Relaxed structures from a DFT study of these cases:
- tricarbonyl(trimethylenemethane)ruthenium adsorbed on a full inhibitor layer of hexanethiol (bound by HexSH → C6H13S* + ½ H2; 5.7 per nm²) on bare Ru(0001)
- the reaction Ru(tmm)(CO)3 → Ru(tmm)(CO)2* + CO* (Ru(tmm)(CO)3 = tricarbonyl(trimethylenemethane)ruthenium) at a full inhibitor layer of hexanethiol (bound by HexSH → C6H13S* + ½ H2; 5.7 per nm²) on bare Ru(0001)
- the reaction [C6H13S]* + Ru(tmm)(CO)3 → [C6H13S]Ru(tmm)(CO)2* + CO (Ru(tmm)(CO)3 = tricarbonyl(trimethylenemethane)ruthenium) at a full inhibitor layer of hexanethiol (bound by HexSH → C6H13S* + ½ H2; 5.7 per nm²) on bare Ru(0001)
- the reaction Ru(tmm)(CO)3 → C7H5O3Ru* + H* (by C-H scission; Ru(tmm)(CO)3 = tricarbonyl(trimethylenemethane)ruthenium) at a full inhibitor layer of hexanethiol (bound by HexSH → C6H13S* + ½ H2; 5.7 per nm²) on bare Ru(0001)
- tricarbonyl(trimethylenemethane)ruthenium adsorbed on a full inhibitor layer of hexanethiol (bound by HexSH → C6H13S* + ½ H2; 5.7 per nm²), less one molecule per cell, on bare Ru(0001)
- the reaction Ru(tmm)(CO)3 → Ru(tmm)(CO)2* + CO* (Ru(tmm)(CO)3 = tricarbonyl(trimethylenemethane)ruthenium) at a full inhibitor layer of hexanethiol (bound by HexSH → C6H13S* + ½ H2; 5.7 per nm²), less one molecule per cell, on bare Ru(0001)
- the reaction Ru(tmm)(CO)3 → C7H5O3Ru* + H* (by C-H scission; Ru(tmm)(CO)3 = tricarbonyl(trimethylenemethane)ruthenium) at a full inhibitor layer of hexanethiol (bound by HexSH → C6H13S* + ½ H2; 5.7 per nm²), less one molecule per cell, on bare Ru(0001)
- the reaction [C6H13S]* + Ru(tmm)(CO)3 → [C6H13S]Ru(tmm)(CO)2* + CO (Ru(tmm)(CO)3 = tricarbonyl(trimethylenemethane)ruthenium) at a full inhibitor layer of hexanethiol (bound by HexSH → C6H13S* + ½ H2; 5.7 per nm²), less one molecule per cell, on bare Ru(0001)

They can include metastable forms and reference structures, such as a clean host or a free molecule. Learned potentials proposed many of the starting structures, and made any amorphous part.

A slab (C48H104Ru100S8), relaxed in r2SCAN+rVV10 with the first 50 atoms held:
260
Lattice="13.485 0 0 -6.7425 11.6784 0 0 0 30" pbc="T T F"
Ru 0 1.557 6
Ru 2.697 1.557 6
Ru 5.394 1.557 6
Ru 8.091 1.557 6
Ru 10.788 1.557 6
Ru -1.349 3.893 6
Ru 1.348 3.893 6
Ru 4.045 3.893 6
Ru 6.742 3.893 6
Ru 9.439 3.893 6
Ru -2.697 6.229 6
Ru 0 6.229 6
Ru 2.697 6.229 6
Ru 5.394 6.229 6
Ru 8.091 6.229 6
Ru -4.046 8.564 6
Ru -1.349 8.564 6
Ru 1.348 8.564 6
Ru 4.045 8.564 6
Ru 6.742 8.564 6
Ru -5.394 10.9 6
Ru -2.697 10.9 6
Ru 0 10.9 6
Ru 2.697 10.9 6
Ru 5.394 10.9 6
Ru 1.348 0.779 8.126
Ru 4.045 0.779 8.126
Ru 6.742 0.779 8.126
Ru 9.439 0.779 8.126
Ru 12.136 0.779 8.126
Ru 0 3.114 8.126
Ru 2.697 3.114 8.126
Ru 5.394 3.114 8.126
Ru 8.091 3.114 8.126
Ru 10.788 3.114 8.126
Ru -1.349 5.45 8.126
Ru 1.348 5.45 8.126
Ru 4.045 5.45 8.126
Ru 6.742 5.45 8.126
Ru 9.439 5.45 8.126
Ru -2.697 7.786 8.126
Ru 0 7.786 8.126
Ru 2.697 7.786 8.126
Ru 5.394 7.786 8.126
Ru 8.091 7.786 8.126
Ru -4.046 10.121 8.126
Ru -1.349 10.121 8.126
Ru 1.348 10.121 8.126
Ru 4.045 10.121 8.126
Ru 6.742 10.121 8.126
Ru 2.677 1.551 10.225
Ru 8.082 1.551 10.21
Ru 10.793 1.564 10.236
Ru 4.037 3.89 10.233
Ru 6.735 3.892 10.238
Ru 9.435 3.91 10.246
Ru -2.72 6.229 10.233
Ru -0.001 6.213 10.235
Ru 2.701 6.229 10.249
Ru 5.397 6.239 10.23
Ru -1.363 8.568 10.248
Ru 1.346 8.574 10.24
Ru -2.696 10.907 10.232
Ru 2.695 10.902 10.218
Ru -0.001 1.553 10.252
Ru 5.379 1.562 10.252
Ru -1.36 3.892 10.268
Ru 1.35 3.884 10.25
Ru 8.12 6.23 10.296
Ru -4.068 8.553 10.253
Ru 4.024 8.574 10.258
Ru 6.757 8.557 10.263
Ru -5.397 10.903 10.252
Ru 0.032 10.885 10.275
Ru 5.4 10.892 10.251
Ru 1.326 0.79 12.291
Ru 4.035 0.771 12.312
Ru 6.696 0.792 12.314
Ru 9.444 0.799 12.256
Ru 12.188 0.797 12.293
Ru -0.008 3.09 12.299
Ru 2.68 3.1 12.332
Ru 5.407 3.124 12.3
Ru 8.061 3.081 12.287
Ru 10.826 3.06 12.311
Ru -1.26 5.4 12.332
Ru 1.325 5.419 12.272
Ru 4.021 5.436 12.313
Ru 6.711 5.454 12.306
Ru 2.742 7.747 12.316
Ru -2.696 7.788 12.308
Ru -0.007 7.773 12.276
Ru 5.398 7.76 12.289
Ru -1.352 10.114 12.307
Ru 4.122 10.114 12.33
Ru -4.057 10.16 12.31
Ru 6.732 10.177 12.294
Ru 1.369 10.107 12.542
Ru 9.435 5.366 12.58
Ru 8.041 7.884 12.637
S -2.481 6.292 14.015
S 2.889 11.115 14.018
S 5.357 0.13 14.098
S 1.181 8.37 14.1
S 8.994 3.715 14.242
S 3.73 4.061 14.171
S 6.537 6.894 14.151
S -4.29 9.113 14.309
H 4.411 7.186 15.224
H 6.856 3.893 15.361
H 1.651 4.401 15.36
H 5.412 8.627 15.397
H 5.342 2.028 15.54
C 5.408 7.539 15.5
H 0.304 10.06 15.543
H 9.148 1.075 15.645
C 2.688 4.646 15.605
H 2.792 5.734 15.637
H 7.184 9.665 15.619
H -5.112 10.982 15.61
C 5.647 0.991 15.707
C 7.87 4.16 15.665
H 7.915 5.246 15.75
H -0.604 8.557 15.67
C 0.401 8.981 15.673
C -5.238 9.9 15.701
C 9.457 0.034 15.758
H 10.548 4.892 15.823
C -2.845 5.979 15.791
H 6.729 0.963 15.853
H 9.656 6.425 15.959
H 11.504 0.558 16.147
H 1.901 11.14 16.21
H -0.816 6.227 16.472
H 4.364 10.563 16.518
C 3.985 11.591 16.573
H 3.833 0.466 16.737
C -1.835 6.45 16.813
H 2.239 8.93 16.782
C 4.916 0.356 16.872
H 8.049 2.423 16.929
H 2.957 2.919 16.855
C 3.155 3.998 16.894
H 5.759 5.968 16.909
C 5.849 7.059 16.864
H -1.908 7.534 16.949
H -4.628 8.226 16.876
C 1.195 8.612 16.905
C -4.586 9.321 16.948
H -3.519 9.57 16.92
H -1.621 10.957 16.894
C 8.301 3.488 16.956
H 4.244 4.109 16.976
H 6.913 7.285 17.007
H 1.22 7.522 17.021
H 9.392 3.54 17.056
H 3.985 7.478 17.877
C 10.44 0.282 18.027
H -1.982 4.66 17.975
C 5.055 7.687 18.005
H 5.155 8.779 17.96
H 0.601 10.345 18.042
H 10.016 1.293 18.07
H 6.572 4.038 18.128
H 1.412 4.51 18.062
C 2.503 4.61 18.13
C -2.109 5.737 18.137
H 2.711 5.688 18.144
C 5.36 0.987 18.189
H 5.154 2.064 18.165
C 7.664 4.125 18.187
H 7.881 5.202 18.187
C 0.605 9.253 18.158
H 6.452 0.892 18.276
H -0.449 8.96 18.252
H 7.261 9.511 18.345
C -5.15 9.729 18.3
H -3.163 5.881 18.415
H -5.048 10.812 18.447
H 2.916 11.291 18.411
H 12.385 0.968 18.66
H 5.406 10.918 18.83
C 11.647 0.209 18.951
H -0.171 6.057 19.008
C -1.223 6.195 19.287
H 8.914 7.896 19.258
H -3.346 9.146 19.315
H 2.393 9.223 19.347
C 4.712 0.374 19.422
H 3.621 0.475 19.356
H 4.094 3.932 19.407
C 2.997 3.991 19.432
H 5.321 6.107 19.44
C 5.523 7.184 19.365
H -1.364 7.271 19.438
H 6.615 7.286 19.43
C 1.353 8.883 19.429
C -4.427 8.976 19.411
H -1.824 10.974 19.442
H 7.931 2.44 19.504
H 2.643 2.953 19.506
C 8.156 3.515 19.491
H 9.25 3.596 19.535
H 1.399 7.789 19.52
H -1.977 3.477 19.856
H -0.266 3.729 20.179
C 11.265 0.395 20.415
H 10.718 1.339 20.529
C -1.274 3.963 20.535
H 3.795 7.826 20.467
C 4.884 7.901 20.545
H 5.114 8.973 20.485
C -1.501 5.469 20.602
H 3.015 5.772 20.623
H 0.696 10.559 20.601
C 5.206 1.005 20.717
H 5 2.081 20.691
H 6.464 4.089 20.687
C 7.557 4.173 20.727
C 2.577 4.769 20.673
H 1.492 4.916 20.665
H 7.775 5.248 20.703
C 0.727 9.466 20.688
H 3.817 11.282 20.699
H 6.297 0.909 20.766
H -0.318 9.138 20.754
C -4.866 9.343 20.819
H -2.535 5.669 20.908
H 7.535 9.203 20.905
H -4.681 10.409 20.989
H -0.302 1.154 21.08
C 12.466 0.374 21.349
H 6.245 11.095 21.292
H -0.865 5.898 21.384
H -1.396 3.499 21.516
H 9.104 7.451 21.759
H -3.071 8.629 21.804
C 5.338 7.345 21.888
C -4.156 8.515 21.881
H 2.499 9.44 21.939
C 4.579 0.392 21.96
H 3.493 0.514 21.95
C 8.075 3.569 22.024
H 4.077 3.944 22.006
C 2.994 4.088 21.969
H 5.084 6.285 21.974
H 6.422 7.43 22.004
C 1.47 9.072 21.957
H -1.953 10.998 22.014
H 7.842 2.502 22.079
H 2.531 3.102 22.059
H 9.162 3.671 22.093
H 1.514 7.984 22.061
H 12.174 0.534 22.389
H 4.869 7.869 22.723
H 2.708 4.674 22.844
H 4.957 0.855 22.874
H 7.638 4.053 22.9
H -4.453 8.805 22.891
H 0.988 9.474 22.85

A slab (C55H110O3Ru101S8), relaxed in r2SCAN+rVV10 with the first 50 atoms held:
277
Lattice="13.485 0 0 -6.7425 11.6784 0 0 0 32.5" pbc="T T F"
Ru 0 1.557 6
Ru 2.697 1.557 6
Ru 5.394 1.557 6
Ru 8.091 1.557 6
Ru 10.788 1.557 6
Ru -1.349 3.893 6
Ru 1.348 3.893 6
Ru 4.045 3.893 6
Ru 6.742 3.893 6
Ru 9.439 3.893 6
Ru -2.697 6.229 6
Ru 0 6.229 6
Ru 2.697 6.229 6
Ru 5.394 6.229 6
Ru 8.091 6.229 6
Ru -4.046 8.564 6
Ru -1.349 8.564 6
Ru 1.348 8.564 6
Ru 4.045 8.564 6
Ru 6.742 8.564 6
Ru -5.394 10.9 6
Ru -2.697 10.9 6
Ru 0 10.9 6
Ru 2.697 10.9 6
Ru 5.394 10.9 6
Ru 1.348 0.779 8.126
Ru 4.045 0.779 8.126
Ru 6.742 0.779 8.126
Ru 9.439 0.779 8.126
Ru 12.136 0.779 8.126
Ru 0 3.114 8.126
Ru 2.697 3.114 8.126
Ru 5.394 3.114 8.126
Ru 8.091 3.114 8.126
Ru 10.788 3.114 8.126
Ru -1.349 5.45 8.126
Ru 1.348 5.45 8.126
Ru 4.045 5.45 8.126
Ru 6.742 5.45 8.126
Ru 9.439 5.45 8.126
Ru -2.697 7.786 8.126
Ru 0 7.786 8.126
Ru 2.697 7.786 8.126
Ru 5.394 7.786 8.126
Ru 8.091 7.786 8.126
Ru -4.046 10.121 8.126
Ru -1.349 10.121 8.126
Ru 1.348 10.121 8.126
Ru 4.045 10.121 8.126
Ru 6.742 10.121 8.126
Ru -0.003 1.526 10.209
Ru 8.088 1.554 10.219
Ru 10.804 1.555 10.236
Ru -1.381 3.886 10.233
Ru 1.352 3.879 10.227
Ru 4.046 3.891 10.229
Ru 6.743 3.89 10.243
Ru -2.731 6.242 10.229
Ru 0.005 6.218 10.213
Ru 5.392 6.24 10.223
Ru -4.071 8.556 10.245
Ru -1.369 8.568 10.235
Ru 1.346 8.567 10.223
Ru -2.702 10.904 10.23
Ru 2.694 10.905 10.23
Ru 2.677 1.543 10.252
Ru 5.392 1.558 10.25
Ru 9.424 3.908 10.254
Ru 2.698 6.232 10.253
Ru 8.126 6.235 10.296
Ru 4.029 8.587 10.262
Ru 6.751 8.556 10.253
Ru -5.402 10.929 10.268
Ru 0.029 10.883 10.264
Ru 5.4 10.903 10.268
Ru -1.325 5.434 12.246
Ru -0.019 7.756 12.246
Ru 4.08 0.746 12.303
Ru 6.715 0.782 12.304
Ru 9.431 0.802 12.277
Ru -0.035 3.135 12.293
Ru 2.727 3.121 12.294
Ru 5.414 3.128 12.31
Ru 8.076 3.089 12.3
Ru 10.797 3.062 12.301
Ru 1.325 5.432 12.281
Ru 4.041 5.443 12.288
Ru 6.722 5.463 12.297
Ru 5.398 7.749 12.274
Ru -2.703 7.782 12.305
Ru 2.747 7.753 12.319
Ru -4.048 10.149 12.317
Ru -1.357 10.107 12.297
Ru 6.798 10.116 12.342
Ru 12.167 0.827 12.429
Ru 4.043 10.117 12.397
Ru 1.413 0.822 12.529
Ru 1.321 10.081 12.518
Ru 9.429 5.373 12.587
Ru 8.048 7.867 12.663
C 5.53 10.926 13.679
S -2.484 6.301 14.008
S 1.213 8.292 14.038
S 5.442 0.103 14.106
C 0.427 3.814 14.088
S 4.004 3.968 14.07
S 6.49 6.944 14.136
S 2.609 11.143 14.072
S 8.992 3.77 14.271
S -4.23 9.057 14.316
C 1.91 1.164 14.453
O 0.808 4.916 14.473
Ru 0.04 1.992 14.644
O 5.536 10.609 14.852
O 2.765 0.988 15.261
H 4.519 7.397 15.388
H 6.886 3.935 15.455
H 5.641 8.73 15.478
H 4.922 1.866 15.596
H 2.505 4.9 15.638
C 5.564 7.649 15.587
H -0.541 8.235 15.633
C 5.599 1.023 15.704
H 11.091 1.321 15.743
H 6.624 1.395 15.72
C 7.902 4.248 15.706
C 3.571 4.688 15.723
H 7.914 5.338 15.743
C 0.503 8.542 15.724
H -5.046 10.803 15.727
H 9.025 1.038 15.782
H 11.253 3.138 15.761
H 4.11 5.63 15.76
C -2.775 6.565 15.807
H 7.358 9.421 15.814
C -5.085 9.725 15.819
C 2.173 11.63 15.805
C 11.728 2.18 15.892
H -2.626 7.636 15.937
H 0.519 9.619 15.883
H 1.116 11.4 15.941
H 9.65 6.353 15.963
H -2.001 4.691 16.479
H -0.844 5.995 16.524
C 0.016 0.732 16.643
C 0.405 3.05 16.604
H 0.116 4.087 16.559
H 4.094 11.065 16.578
H 6.158 11.522 16.563
C -0.566 2.015 16.666
C -1.892 5.748 16.714
H 2.307 7.952 16.745
H 3.439 2.851 16.843
H 1.048 6.737 16.775
C 1.224 7.816 16.843
C 5.269 0.175 16.916
C 3.884 3.847 16.939
C 6.066 7.135 16.915
H -3.267 9.454 16.932
H -0.963 10.883 16.854
C 3.046 11.001 16.874
H -2.546 11.642 16.92
H 1.022 0.633 17.027
H 8.257 2.552 16.982
H 1.385 2.837 17.012
C 8.421 3.635 16.995
H 4.966 3.703 17.025
H 5.908 6.054 16.99
H 7.148 7.29 16.983
C -4.337 9.237 17.049
H 2.824 9.934 16.961
H 9.507 3.769 17.055
H -4.416 8.148 17.118
H 4.304 7.71 18.022
H 5.573 8.914 18.028
H 9.834 1.089 18.089
H 2.269 4.675 18.096
C 5.392 7.833 18.092
C 9.583 0.028 18.211
C 5.683 0.875 18.206
H 6.759 1.084 18.171
H 6.7 4.089 18.225
C 3.355 4.548 18.188
H 3.77 5.562 18.235
C -2.234 5.961 18.186
H -0.359 8.356 18.197
C 0.739 8.374 18.179
H 1.015 9.436 18.234
H 5.191 1.849 18.269
C 7.788 4.221 18.253
H 7.959 5.304 18.276
H -3.317 5.85 18.328
C -4.809 9.822 18.376
H -4.6 10.898 18.412
H -2.001 6.991 18.484
H 7.588 9.72 18.471
H 1.778 11.672 18.489
H -1.833 3.958 18.855
H -0.437 5.002 18.902
C -1.516 4.979 19.103
H 4.73 11.158 19.082
H 0.92 6.621 19.418
C 5.887 7.295 19.428
H 2.364 7.61 19.369
C 1.269 7.661 19.413
H -3.036 9.236 19.447
H -0.955 10.743 19.374
C 3.666 11.13 19.351
C 5.364 0.075 19.462
H 8.104 2.52 19.533
H 3.254 2.805 19.453
C 8.339 3.591 19.525
H 9.435 3.656 19.518
C 3.667 3.822 19.488
H 5.666 6.221 19.491
H 6.982 7.374 19.464
H -4.314 8.042 19.475
C -4.124 9.122 19.544
H 3.411 10.072 19.494
H -2.465 11.622 19.544
H 4.754 3.706 19.59
H 10.444 1.269 20.49
H 6.985 0.826 20.645
H 2.04 4.662 20.605
C -1.766 5.255 20.579
H 4.204 7.971 20.579
C 5.298 8.009 20.634
H 5.56 9.07 20.583
C 10.19 0.215 20.653
C 5.896 0.735 20.729
C 3.125 4.551 20.71
H 3.529 5.57 20.726
H -0.255 8.45 20.701
C 0.839 8.35 20.702
H 1.233 9.375 20.708
H 5.512 1.759 20.79
H 6.711 4.201 20.79
C 7.807 4.236 20.798
H -2.848 5.315 20.755
H 8.07 5.301 20.8
H -1.368 6.245 20.833
H 9.121 0.2 20.899
C -4.558 9.611 20.918
H 7.838 9.517 21.007
H -4.339 10.682 21.01
H -1.576 3.212 21.277
H -0.075 4.128 21.339
C -1.155 4.199 21.489
H 5.317 11.358 21.617
C 4.244 11.346 21.829
H 3.04 2.833 22.032
C 3.45 3.847 22.02
H 5.473 6.37 22.045
H 0.878 6.603 21.986
C 5.765 7.42 21.958
H 2.374 7.533 22.002
H 6.854 7.465 22.043
C 1.285 7.617 21.96
H -4.107 7.773 21.972
C -3.878 8.84 22.041
H -2.791 8.944 21.98
H 3.962 10.313 22.046
H -0.798 10.638 21.971
C -1.2 11.654 21.999
H 8.034 2.518 22.1
C 8.332 3.569 22.062
H 9.424 3.601 22.097
H -2.283 11.576 22.121
H 4.531 3.764 22.164
H -1.332 4.419 22.544
H 10.819 0.258 22.732
H 5.343 7.957 22.81
H 5.943 0.469 22.887
H 3.04 4.384 22.878
H 0.955 8.134 22.863
H 7.954 4.057 22.963
H -4.192 9.188 23.026

A slab (C55H110O3Ru101S8), relaxed in r2SCAN+rVV10 with the first 50 atoms held:
277
Lattice="13.485 0 0 -6.7425 11.6784 0 0 0 32.5" pbc="T T F"
Ru 0 1.557 6
Ru 2.697 1.557 6
Ru 5.394 1.557 6
Ru 8.091 1.557 6
Ru 10.788 1.557 6
Ru -1.349 3.893 6
Ru 1.348 3.893 6
Ru 4.045 3.893 6
Ru 6.742 3.893 6
Ru 9.439 3.893 6
Ru -2.697 6.229 6
Ru 0 6.229 6
Ru 2.697 6.229 6
Ru 5.394 6.229 6
Ru 8.091 6.229 6
Ru -4.046 8.564 6
Ru -1.349 8.564 6
Ru 1.348 8.564 6
Ru 4.045 8.564 6
Ru 6.742 8.564 6
Ru -5.394 10.9 6
Ru -2.697 10.9 6
Ru 0 10.9 6
Ru 2.697 10.9 6
Ru 5.394 10.9 6
Ru 1.348 0.779 8.126
Ru 4.045 0.779 8.126
Ru 6.742 0.779 8.126
Ru 9.439 0.779 8.126
Ru 12.136 0.779 8.126
Ru 0 3.114 8.126
Ru 2.697 3.114 8.126
Ru 5.394 3.114 8.126
Ru 8.091 3.114 8.126
Ru 10.788 3.114 8.126
Ru -1.349 5.45 8.126
Ru 1.348 5.45 8.126
Ru 4.045 5.45 8.126
Ru 6.742 5.45 8.126
Ru 9.439 5.45 8.126
Ru -2.697 7.786 8.126
Ru 0 7.786 8.126
Ru 2.697 7.786 8.126
Ru 5.394 7.786 8.126
Ru 8.091 7.786 8.126
Ru -4.046 10.121 8.126
Ru -1.349 10.121 8.126
Ru 1.348 10.121 8.126
Ru 4.045 10.121 8.126
Ru 6.742 10.121 8.126
Ru -0.009 1.527 10.202
Ru 2.67 1.543 10.24
Ru 10.8 1.547 10.235
Ru 5.39 1.559 10.246
Ru 8.087 1.556 10.215
Ru -1.378 3.89 10.233
Ru 1.352 3.882 10.222
Ru 4.045 3.896 10.237
Ru 6.739 3.892 10.238
Ru 9.424 3.908 10.249
Ru -2.718 6.234 10.23
Ru 0.008 6.218 10.215
Ru -1.363 8.567 10.232
Ru 1.353 8.574 10.23
Ru -5.389 10.922 10.236
Ru -2.698 10.908 10.222
Ru 2.684 10.905 10.206
Ru 2.705 6.228 10.267
Ru 5.391 6.241 10.251
Ru 8.11 6.213 10.29
Ru -4.059 8.568 10.252
Ru 4.04 8.582 10.282
Ru 6.743 8.566 10.265
Ru 0.032 10.884 10.265
Ru 5.403 10.897 10.272
Ru -1.315 5.431 12.247
Ru 0.002 7.763 12.247
Ru 4.07 0.755 12.293
Ru 6.711 0.783 12.303
Ru 9.438 0.807 12.267
Ru 12.187 0.831 12.324
Ru -0.024 3.141 12.282
Ru 2.726 3.113 12.276
Ru 5.406 3.118 12.312
Ru 8.067 3.095 12.289
Ru 10.793 3.059 12.297
Ru 1.328 5.433 12.288
Ru 4.026 5.44 12.326
Ru 6.709 5.468 12.324
Ru 2.726 7.738 12.322
Ru -2.677 7.793 12.313
Ru -4.054 10.143 12.307
Ru -1.355 10.107 12.296
Ru 5.443 7.767 12.4
Ru 8.132 7.835 12.369
Ru 4.085 10.134 12.443
Ru 6.721 10.13 12.364
Ru 1.372 0.798 12.51
Ru 1.322 10.083 12.525
Ru 9.408 5.39 12.57
C 5.442 9.576 13.843
S -2.485 6.276 13.997
S 2.664 11.149 14.04
S 5.416 0.075 14.082
C 0.295 3.791 14.14
S 3.932 3.895 14.095
S 1.219 8.3 14.056
S 9.01 3.759 14.24
S -4.31 8.953 14.243
S 6.458 6.757 14.26
C 1.827 1.1 14.46
Ru -0.048 1.902 14.562
O 0.633 4.873 14.579
O 5.368 9.493 15.038
O 2.67 0.914 15.278
H 10.83 1.396 15.362
H 6.929 3.868 15.466
H 4.66 5.769 15.535
H 4.592 7.539 15.511
H 5.048 1.839 15.598
H 2.183 3.451 15.639
H -0.549 7.961 15.601
C 5.644 0.934 15.698
H 6.696 1.218 15.723
C 11.55 2.13 15.691
H 11.206 3.149 15.692
C 3.08 4.05 15.748
C 7.949 4.167 15.72
C 5.24 6.675 15.652
C 0.445 8.385 15.736
H 7.309 9.26 15.748
H -5.104 10.668 15.659
H 2.787 5.1 15.797
H 7.966 5.254 15.805
C -2.79 6.527 15.793
C -5.139 9.592 15.76
C 2.178 11.443 15.807
H 8.917 0.855 15.852
H 9.631 6.324 15.927
H -2.641 7.598 15.927
H 0.327 9.449 15.943
H 1.147 11.101 15.892
H 5.763 11.292 15.897
C 13.144 0.416 16.222
C -0.835 1.719 16.496
H -2.029 4.656 16.519
H 4.125 10.869 16.49
H -0.879 5.961 16.596
H 0.582 0.138 16.71
C 0.209 2.656 16.706
C -1.935 5.718 16.738
H 1.137 6.605 16.726
H 2.306 7.907 16.707
H 0.003 3.715 16.793
H 6.964 7.19 16.844
C 1.238 7.691 16.825
H -1.134 10.756 16.8
C 5.245 0.107 16.905
H 8.326 2.41 16.904
H 4.909 3.877 16.914
H -3.338 9.367 16.921
C 3.103 10.858 16.858
H 4.154 0.046 16.955
C 8.481 3.491 16.973
C 3.848 3.612 16.978
H 9.565 3.632 17.038
C 5.98 6.724 16.981
C -4.407 9.133 17.008
H 2.865 9.807 17.037
H 3.789 2.524 17.058
H -4.481 8.046 17.103
H 1.124 2.294 17.163
H 6.175 5.703 17.309
H 9.945 1.039 17.92
H 5.318 8.546 17.935
H 6.908 0.678 18.142
H 4.189 7.215 18.08
C 5.255 7.463 18.101
C 5.812 0.713 18.185
H 5.551 1.776 18.237
H 6.765 3.832 18.242
H 2.142 4.14 18.187
C 3.233 4.247 18.225
H 3.432 5.324 18.211
C -2.357 5.969 18.183
C 0.76 8.157 18.201
C 3.044 11.658 18.156
C 7.848 4 18.264
H 7.984 5.085 18.333
H 10.062 5.733 18.292
H -0.317 7.969 18.296
H 0.884 9.246 18.263
C -4.938 9.749 18.3
H -4.77 10.834 18.297
H -2.266 7.037 18.417
H 7.46 9.607 18.364
H 2.046 11.586 18.607
H 5.081 11.267 18.712
H -1.666 4.084 18.959
H -0.49 5.375 19.075
C -1.559 5.153 19.188
H 1.393 6.396 19.246
H 2.568 7.691 19.249
C 4.087 11.227 19.176
C 1.498 7.481 19.348
H 6.927 7.241 19.437
H -3.177 9.263 19.438
H -1.159 10.633 19.412
C 5.33 0.023 19.452
H 4.234 0.07 19.496
H 8.223 2.269 19.492
C 8.43 3.345 19.509
H 9.523 3.439 19.492
C 3.745 3.648 19.526
C 5.84 7.079 19.456
H -4.424 8.037 19.493
C -4.264 9.124 19.515
H 3.918 10.181 19.456
H 3.498 2.578 19.556
H 4.841 3.707 19.552
H 5.707 5.998 19.599
H 10.969 1.473 20.107
C 10.814 0.432 20.418
H 1.054 10.061 20.397
H 5.449 8.886 20.544
C -1.984 5.414 20.627
H 4.163 7.704 20.648
H 7.007 0.548 20.689
C 5.914 0.639 20.717
H 5.702 1.714 20.721
H 2.083 4.298 20.718
H 10.437 5.177 20.735
H 3.451 5.393 20.744
C 5.253 7.814 20.65
C 1.037 7.91 20.739
H 6.796 3.879 20.799
C 7.89 3.948 20.799
C 3.178 4.331 20.764
H 8.117 5.022 20.817
H -1.896 6.486 20.841
H -0.054 7.813 20.804
H 9.816 0.4 20.872
H 7.654 9.548 20.921
C -4.743 9.665 20.853
H -4.551 10.744 20.901
H 12.865 0.066 21.015
C 1.453 9.33 21.104
H 2.541 9.429 21.099
H -1.246 3.543 21.436
C 11.863 0.048 21.451
H 1.448 7.215 21.48
C -1.171 4.616 21.636
H -0.113 4.887 21.583
H 4.947 10.717 21.836
C 5.379 0.005 21.991
C 8.446 3.277 22.047
C 5.809 7.311 21.975
H 6.895 7.423 22.012
H -4.268 7.889 22
C -4.073 8.965 22.028
H -2.99 9.1 21.994
H -1.134 10.616 22.021
H 4.292 0.108 22.052
H 8.172 2.22 22.075
H 3.37 2.643 22.11
H 9.538 3.332 22.068
C 3.659 3.696 22.061
H 4.749 3.739 22.14
H 5.583 6.249 22.112
H 1.099 9.609 22.098
H 11.856 0.731 22.303
H -1.509 4.791 22.659
H 5.389 7.854 22.824
H 5.808 0.465 22.884
H 3.242 4.198 22.936
H 8.069 3.745 22.958
H -4.428 9.345 22.988
